Relaxed surfaces of ThAl4C4 (I4/m)

Miller indices refer to the conventional cell with roughly a = 8.2 Å, c = 3.3 Å. A slab's termination, or an adsorbate's site, needn't be the most stable one. Unless it was free, the lattice is the bulk crystal's, which may come from another functional.

A (130) slab with C added as an adsorbate (24 Al, 25 C and 6 Th atoms, net moment 0.7 μB), relaxed in r2SCAN with the first 30 atoms held:
55
Lattice="6.6652 0 0 1.6663 13.0011 0 0 0 22.1461" pbc="T T F"
Al 3.333 0.802 6.66
Al 6.665 0.802 6.66
Al 3.333 4.675 6.869
Al 6.665 4.675 6.869
C 3.333 2.736 7.059
C 6.665 2.736 7.059
C 1.666 5.802 7.063
C 4.999 5.802 7.063
C 1.666 9.823 7.239
C 4.999 9.823 7.239
C 1.666 0.05 7.365
C 4.999 0.05 7.365
Th 3.333 7.925 7.393
Th 6.665 7.925 7.393
Al 3.333 11.037 7.486
Al 6.665 11.037 7.486
Al 1.666 2.304 7.951
Al 4.999 2.304 7.951
Al 1.666 5.72 9.076
Al 4.999 5.72 9.076
Al 1.666 9.815 9.349
Al 4.999 9.815 9.349
C 1.666 7.804 9.564
C 4.999 7.804 9.564
C 3.333 10.939 9.696
C 6.665 10.939 9.696
Th 0 0 9.823
Th 3.333 0 9.823
C 1.666 2.062 9.95
C 4.999 2.062 9.95
Al 3.325 3.184 10.067
C 6.674 5.23 10.077
C 3.334 5.159 10.179
Al 6.654 3.234 10.299
Al 6.677 7.31 10.546
Al 3.334 7.325 10.57
Al 3.334 10.715 11.689
Al 6.672 10.721 11.693
Al 1.524 1.898 12.057
Al 5.11 1.892 12.107
C 3.324 12.927 12.246
C 6.681 12.92 12.249
Th 1.67 5.158 12.301
Th 5.083 5.287 12.306
C 6.645 3.151 12.379
C 3.348 7.259 12.565
C 6.684 7.253 12.577
C 1.671 10.278 12.602
C 5.004 10.301 12.6
C 3.265 2.807 12.653
Al 1.688 8.367 12.781
Al 5.006 8.393 12.778
Al 1.673 12.19 12.993
Al 5.001 12.223 12.974
C 3.564 3.798 13.44

A (130) slab with C added as an adsorbate (24 Al, 25 C and 6 Th atoms, net moment 1 μB), relaxed in r2SCAN with the first 30 atoms held:
55
Lattice="6.6652 0 0 1.6663 13.0011 0 0 0 22.1461" pbc="T T F"
Al 3.333 0.802 6.66
Al 6.665 0.802 6.66
Al 3.333 4.675 6.869
Al 6.665 4.675 6.869
C 3.333 2.736 7.059
C 6.665 2.736 7.059
C 1.666 5.802 7.063
C 4.999 5.802 7.063
C 1.666 9.823 7.239
C 4.999 9.823 7.239
C 1.666 0.05 7.365
C 4.999 0.05 7.365
Th 3.333 7.925 7.393
Th 6.665 7.925 7.393
Al 3.333 11.037 7.486
Al 6.665 11.037 7.486
Al 1.666 2.304 7.951
Al 4.999 2.304 7.951
Al 1.666 5.72 9.076
Al 4.999 5.72 9.076
Al 1.666 9.815 9.349
Al 4.999 9.815 9.349
C 1.666 7.804 9.564
C 4.999 7.804 9.564
C 3.333 10.939 9.696
C 6.665 10.939 9.696
Th 0 0 9.823
Th 3.333 0 9.823
C 1.666 2.062 9.95
C 4.999 2.062 9.95
C 3.332 5.2 10.116
C 6.665 5.199 10.121
Al 3.333 3.171 10.277
Al 6.665 3.162 10.257
Al 3.332 7.247 10.48
Al 6.665 7.309 10.612
Al 3.329 10.699 11.702
Al 6.661 10.734 11.685
Al 1.672 1.922 12.128
Al 4.992 1.925 12.129
Th 1.628 4.98 12.224
Th 5.035 4.982 12.226
C 3.33 12.928 12.276
C 6.661 12.936 12.276
C 3.332 3.147 12.4
C 6.665 3.13 12.395
C 3.326 7.196 12.464
C 1.652 10.278 12.606
C 5.006 10.281 12.608
C 6.662 7.193 12.663
Al 1.663 12.209 12.996
Al 4.995 12.21 12.999
Al 1.512 8.42 13.059
Al 5.154 8.424 13.064
C 3.331 7.676 13.696

A (130) slab (24 Al, 24 C and 6 Th atoms), relaxed in r2SCAN with the first 30 atoms held:
54
Lattice="6.6652 0 0 1.6663 13.0011 0 0 0 22.1461" pbc="T T F"
Al 3.333 0.802 6.66
Al 6.665 0.802 6.66
Al 3.333 4.675 6.869
Al 6.665 4.675 6.869
C 3.333 2.736 7.059
C 6.665 2.736 7.059
C 1.666 5.802 7.063
C 4.999 5.802 7.063
C 1.666 9.823 7.239
C 4.999 9.823 7.239
C 1.666 0.05 7.365
C 4.999 0.05 7.365
Th 3.333 7.925 7.393
Th 6.665 7.925 7.393
Al 3.333 11.037 7.486
Al 6.665 11.037 7.486
Al 1.666 2.304 7.951
Al 4.999 2.304 7.951
Al 1.666 5.72 9.076
Al 4.999 5.72 9.076
Al 1.666 9.815 9.349
Al 4.999 9.815 9.349
C 1.666 7.804 9.564
C 4.999 7.804 9.564
C 3.333 10.939 9.696
C 6.665 10.939 9.696
Th 0 0 9.823
Th 3.333 0 9.823
C 1.666 2.062 9.95
C 4.999 2.062 9.95
C 3.332 5.199 10.082
C 6.665 5.198 10.083
Al 3.332 3.188 10.298
Al 6.665 3.186 10.297
Al 3.333 7.28 10.571
Al 6.665 7.281 10.57
Al 3.332 10.696 11.696
Al 6.665 10.697 11.696
Al 1.668 1.963 12.157
Al 4.998 1.963 12.157
Th 1.662 5.074 12.256
Th 4.998 5.075 12.256
C 3.332 12.948 12.279
C 6.664 12.948 12.278
C 3.333 3.177 12.405
C 6.665 3.178 12.407
C 3.334 7.198 12.584
C 6.667 7.196 12.584
C 1.665 10.264 12.589
C 4.998 10.264 12.588
Al 1.668 8.324 12.779
Al 5.001 8.324 12.778
Al 1.665 12.198 12.985
Al 4.998 12.197 12.985
